Relaxed point defects in FeCoB8 (Pmn21)

Each is one defect in a periodic cell, named by the atoms that it adds and removes. Nearby atoms may have rearranged, and its site needn't be the most stable one. Unless it was free, the lattice is the bulk crystal's, which may come from another functional.

Cu in place of one Fe atom (B96Co12CuFe11, net moment 17.7 μB), relaxed in r2SCAN:
120
Lattice="0 0 9.1607 -8.9188 0 -4.5803 0 -10.526 0" pbc="T T T"
Co -8.916 -6.583 -4.577
Cu -8.916 -1.299 -4.58
B -8.917 -8.592 -3.89
B -8.917 -3.323 -3.884
B -8.917 -10.225 -3.404
B -7.436 -7.58 -3.436
B -8.917 -4.964 -3.415
B -7.412 -2.331 -3.416
B -7.429 -5.942 -2.951
B -7.417 -0.661 -2.94
Fe -7.421 -9.2 -2.285
Co -7.437 -3.948 -2.263
Co -4.457 -3.948 -2.281
B -7.43 -7.23 -1.614
B -4.456 -7.228 -1.61
B -7.429 -1.936 -1.57
B -4.454 -1.946 -1.581
B -8.917 -8.205 -1.152
B -5.943 -2.947 -1.151
B -2.968 -2.947 -1.158
B -4.449 -0.307 -1.159
B -5.942 -8.204 -1.147
B -2.964 -8.207 -1.15
B -7.429 -5.583 -1.121
B -4.454 -5.575 -1.125
B -8.917 -2.947 -1.132
B -7.411 -0.307 -1.137
B -8.917 -9.853 -0.706
B -5.936 -9.856 -0.703
B -2.965 -9.858 -0.711
B -8.917 -4.592 -0.672
B -5.939 -4.591 -0.67
B -2.963 -4.586 -0.667
Co -8.917 -6.58 0.021
Co -5.94 -6.581 0.024
Co -2.975 -6.582 0.01
Fe -8.917 -1.317 -0.017
Fe -5.917 -1.317 -0.02
Fe -2.962 -1.315 -0.019
B -8.917 -8.573 0.718
B -5.94 -8.578 0.72
B -2.965 -8.58 0.715
B -8.917 -3.299 0.67
B -5.934 -3.294 0.661
B -2.966 -3.295 0.67
B -8.917 -10.214 1.125
B -5.943 -10.215 1.137
B -2.967 -10.217 1.145
B -7.429 -7.574 1.149
B -1.479 -7.58 1.144
B -7.405 -2.318 1.115
B -4.449 -2.322 1.136
B -4.453 -7.575 1.151
B -8.917 -4.943 1.162
B -5.94 -4.942 1.159
B -2.964 -4.948 1.16
B -1.502 -2.331 1.164
B -7.428 -5.935 1.621
B -4.454 -5.934 1.624
B -1.486 -5.942 1.629
B -7.43 -0.679 1.567
B -4.456 -0.667 1.576
B -1.498 -0.661 1.641
Fe -7.435 -9.206 2.271
Fe -4.455 -9.203 2.277
Fe -1.493 -9.2 2.294
Co -7.424 -3.951 2.276
Co -4.457 -3.947 2.299
Co -1.478 -3.948 2.317
B -7.414 -1.961 2.93
B -7.426 -7.22 2.966
B -4.458 -7.228 2.971
B -1.484 -7.231 2.966
B -4.461 -1.946 2.999
B -1.485 -1.936 3.01
B -8.917 -8.193 3.42
B -5.95 -8.207 3.43
B -2.973 -8.204 3.433
B -8.916 -2.921 3.41
B -5.947 -2.947 3.423
B -2.972 -2.947 3.429
B -7.411 -0.31 3.396
B -4.466 -0.307 3.422
B -1.504 -0.307 3.444
B -7.436 -5.567 3.455
B -4.46 -5.575 3.455
B -1.486 -5.583 3.459
B -8.917 -9.818 3.845
B -5.949 -9.857 3.869
B -2.979 -9.856 3.878
B -8.916 -4.568 3.934
B -5.952 -4.586 3.914
B -2.976 -4.591 3.91
Co -5.939 -6.582 4.591
Co -2.975 -6.581 4.604
Fe -5.953 -1.315 4.562
Fe -2.997 -1.317 4.561
B -2.981 -3.294 5.241
B -5.95 -8.58 5.296
B -2.975 -8.578 5.301
B -5.948 -3.296 5.251
B -5.947 -10.217 5.725
B -2.972 -10.216 5.717
B -4.462 -7.575 5.731
B -1.486 -7.574 5.73
B -5.951 -4.948 5.741
B -2.974 -4.942 5.739
B -4.466 -2.322 5.716
B -1.51 -2.318 5.696
B -1.485 -0.679 6.147
B -4.461 -5.935 6.204
B -1.486 -5.935 6.202
B -4.459 -0.667 6.156
Fe -4.459 -9.203 6.858
Fe -1.48 -9.206 6.851
Co -1.49 -3.951 6.857
B -1.489 -7.22 7.546
B -1.501 -1.961 7.511
B -1.479 -5.567 8.036
B -1.502 -0.31 7.976

Cu in place of one Co atom (B96Co11CuFe12, net moment 16.5 μB), relaxed in r2SCAN:
120
Lattice="0 0 9.1607 -8.9188 0 -4.5803 0 -10.526 0" pbc="T T T"
Cu -8.917 -6.595 -4.58
B -8.917 -8.597 -3.853
B -8.917 -3.308 -3.917
B -8.917 -10.222 -3.446
B -7.411 -7.576 -3.407
B -8.916 -4.968 -3.393
B -7.434 -2.326 -3.446
B -7.428 -0.673 -3.007
B -7.42 -5.925 -2.906
Fe -7.435 -9.21 -2.307
Co -7.425 -3.934 -2.254
Co -4.457 -3.938 -2.273
B -7.431 -7.223 -1.604
B -4.456 -7.228 -1.613
B -7.429 -1.945 -1.575
B -4.456 -1.949 -1.576
B -5.944 -8.206 -1.155
B -2.97 -8.203 -1.164
B -7.428 -0.312 -1.158
B -4.454 -0.31 -1.16
B -8.917 -8.208 -1.146
B -7.413 -5.576 -1.109
B -4.452 -5.575 -1.122
B -2.967 -2.951 -1.139
B -8.917 -2.948 -1.141
B -5.942 -2.95 -1.138
B -8.917 -9.864 -0.719
B -5.941 -9.859 -0.718
B -2.968 -9.855 -0.718
B -8.917 -4.584 -0.662
B -5.937 -4.589 -0.654
B -2.968 -4.592 -0.659
Co -8.917 -6.583 0.012
Co -5.927 -6.581 0.017
Co -2.967 -6.584 0.017
Fe -8.917 -1.315 -0.02
Fe -5.938 -1.315 -0.02
Fe -2.973 -1.317 -0.017
B -8.917 -8.582 0.709
B -5.938 -8.578 0.706
B -2.969 -8.576 0.711
B -8.917 -3.29 0.679
B -5.94 -3.292 0.68
B -2.965 -3.298 0.677
B -8.917 -10.215 1.133
B -5.941 -10.214 1.13
B -2.968 -10.213 1.129
B -7.415 -7.577 1.133
B -4.452 -7.575 1.15
B -7.429 -2.312 1.133
B -4.454 -2.319 1.137
B -1.48 -2.326 1.134
B -1.503 -7.576 1.173
B -8.917 -4.948 1.154
B -5.941 -4.946 1.169
B -2.969 -4.949 1.179
B -7.431 -5.941 1.616
B -4.455 -5.934 1.63
B -7.429 -0.664 1.573
B -4.455 -0.666 1.572
B -1.487 -0.673 1.573
B -1.495 -5.926 1.674
Fe -7.424 -9.214 2.257
Fe -4.456 -9.21 2.271
Fe -1.48 -9.21 2.274
Co -7.431 -3.935 2.29
Co -4.457 -3.938 2.308
Co -1.489 -3.934 2.326
B -7.419 -7.233 2.921
B -4.458 -7.228 2.967
B -1.484 -7.223 2.976
B -7.43 -1.941 3.004
B -4.459 -1.949 3.004
B -1.485 -1.945 3.005
B -8.917 -8.197 3.39
B -5.944 -8.202 3.416
B -2.971 -8.206 3.425
B -7.411 -5.566 3.43
B -5.948 -2.951 3.441
B -8.917 -2.941 3.436
B -2.972 -2.95 3.442
B -7.432 -0.306 3.424
B -4.46 -0.31 3.421
B -1.487 -0.312 3.423
B -4.463 -5.575 3.458
B -1.501 -5.575 3.471
B -5.947 -9.855 3.863
B -2.974 -9.858 3.862
B -8.917 -9.848 3.872
B -8.917 -4.574 3.906
B -5.946 -4.592 3.921
B -2.977 -4.589 3.926
Co -5.948 -6.584 4.597
Co -2.988 -6.581 4.597
Fe -8.916 -1.314 4.563
Fe -5.941 -1.317 4.563
Fe -2.977 -1.315 4.56
B -5.946 -8.576 5.292
B -2.977 -8.578 5.286
B -5.95 -3.298 5.257
B -2.974 -3.292 5.26
B -5.947 -10.213 5.71
B -2.973 -10.214 5.71
B -4.462 -7.575 5.73
B -1.499 -7.577 5.713
B -2.974 -4.946 5.749
B -4.461 -2.319 5.718
B -1.486 -2.312 5.713
B -5.946 -4.949 5.76
B -4.46 -5.934 6.211
B -1.484 -5.941 6.197
B -4.459 -0.666 6.153
B -1.485 -0.664 6.153
Fe -1.49 -9.214 6.837
Fe -4.458 -9.21 6.851
Co -1.483 -3.935 6.871
B -1.496 -7.233 7.502
B -1.485 -1.941 7.585
B -1.504 -5.565 8.011
B -1.483 -0.306 8.005

Cu in place of one B atom (B95Co12CuFe12, net moment 16.1 μB), relaxed in r2SCAN:
120
Lattice="0 0 9.1607 -8.9188 0 -4.5803 0 -10.526 0" pbc="T T T"
B -8.917 -3.182 -3.956
B -8.917 -8.541 -3.885
B -8.917 -10.197 -3.47
B -7.434 -7.565 -3.464
B -7.443 -2.318 -3.428
Cu -8.916 -5.039 -3.282
B -7.43 -0.648 -3.012
B -7.213 -6.005 -2.883
Fe -7.441 -9.207 -2.312
Co -4.427 -3.939 -2.254
Co -7.3 -3.88 -2.192
B -7.389 -7.249 -1.606
B -4.46 -7.231 -1.606
B -7.426 -1.928 -1.569
B -4.445 -1.938 -1.567
B -8.917 -8.194 -1.168
B -2.974 -8.21 -1.156
B -7.409 -5.577 -1.152
B -8.917 -2.945 -1.163
B -7.423 -0.304 -1.158
B -5.939 -8.213 -1.142
B -4.455 -5.577 -1.113
B -2.953 -2.954 -1.129
B -5.901 -2.933 -1.111
B -4.449 -0.306 -1.149
B -8.917 -9.855 -0.727
B -5.936 -9.86 -0.71
B -2.972 -9.857 -0.714
B -8.917 -4.588 -0.72
B -2.966 -4.593 -0.65
B -5.918 -4.58 -0.642
Co -8.916 -6.573 -0.002
Co -5.932 -6.586 0.041
Co -2.993 -6.588 0.01
Fe -8.917 -1.31 -0.025
Fe -5.938 -1.306 -0.004
Fe -2.962 -1.314 -0.023
B -8.917 -8.571 0.711
B -5.941 -8.581 0.716
B -2.972 -8.583 0.705
B -8.917 -3.284 0.661
B -5.926 -3.288 0.693
B -2.973 -3.286 0.693
B -8.917 -10.211 1.116
B -5.932 -10.21 1.136
B -2.969 -10.214 1.135
B -7.432 -7.575 1.141
B -1.482 -7.567 1.116
B -8.917 -4.94 1.14
B -7.431 -2.314 1.125
B -4.461 -7.576 1.157
B -5.947 -4.943 1.169
B -3.011 -4.939 1.173
B -4.453 -2.313 1.15
B -1.472 -2.318 1.152
B -7.414 -5.932 1.604
B -4.474 -5.936 1.648
B -7.423 -0.665 1.561
B -4.453 -0.666 1.586
B -1.485 -0.648 1.568
B -1.7 -6.005 1.696
Fe -7.427 -9.215 2.258
Fe -4.45 -9.209 2.272
Fe -1.474 -9.207 2.269
Co -7.449 -3.94 2.282
Co -4.488 -3.939 2.327
Co -1.615 -3.881 2.389
B -7.417 -7.231 2.951
B -4.455 -7.232 2.974
B -1.525 -7.25 2.973
B -7.43 -1.954 2.995
B -4.469 -1.938 3.013
B -1.489 -1.928 3.011
B -8.917 -8.271 3.367
B -5.941 -8.211 3.425
B -2.976 -8.213 3.439
B -7.425 -5.579 3.449
B -1.504 -5.578 3.428
B -8.917 -2.955 3.442
B -7.422 -0.317 3.41
B -4.466 -0.307 3.431
B -1.491 -0.304 3.422
B -4.46 -5.578 3.467
B -5.962 -2.954 3.451
B -3.013 -2.933 3.47
B -8.917 -9.889 3.827
B -8.916 -4.612 3.825
B -5.943 -9.857 3.866
B -2.978 -9.86 3.871
B -5.949 -4.593 3.93
B -2.996 -4.58 3.938
Co -8.918 -6.701 4.405
Fe -8.917 -1.291 4.532
Co -5.921 -6.589 4.59
Co -2.981 -6.586 4.62
Fe -5.953 -1.314 4.557
Fe -2.977 -1.306 4.576
B -5.943 -8.583 5.285
B -2.973 -8.581 5.297
B -5.942 -3.286 5.273
B -2.989 -3.288 5.274
B -5.946 -10.214 5.715
B -2.983 -10.21 5.716
B -4.454 -7.576 5.737
B -1.482 -7.575 5.721
B -2.967 -4.944 5.749
B -4.462 -2.313 5.731
B -1.484 -2.314 5.706
B -5.904 -4.939 5.754
B -1.491 -0.666 6.141
B -4.44 -5.936 6.228
B -1.501 -5.932 6.184
B -4.462 -0.666 6.167
Fe -1.488 -9.215 6.838
Fe -4.464 -9.209 6.853
Co -1.465 -3.94 6.862
B -1.499 -7.231 7.531
B -1.485 -1.954 7.575
B -1.49 -5.579 8.029
B -1.492 -0.316 7.99
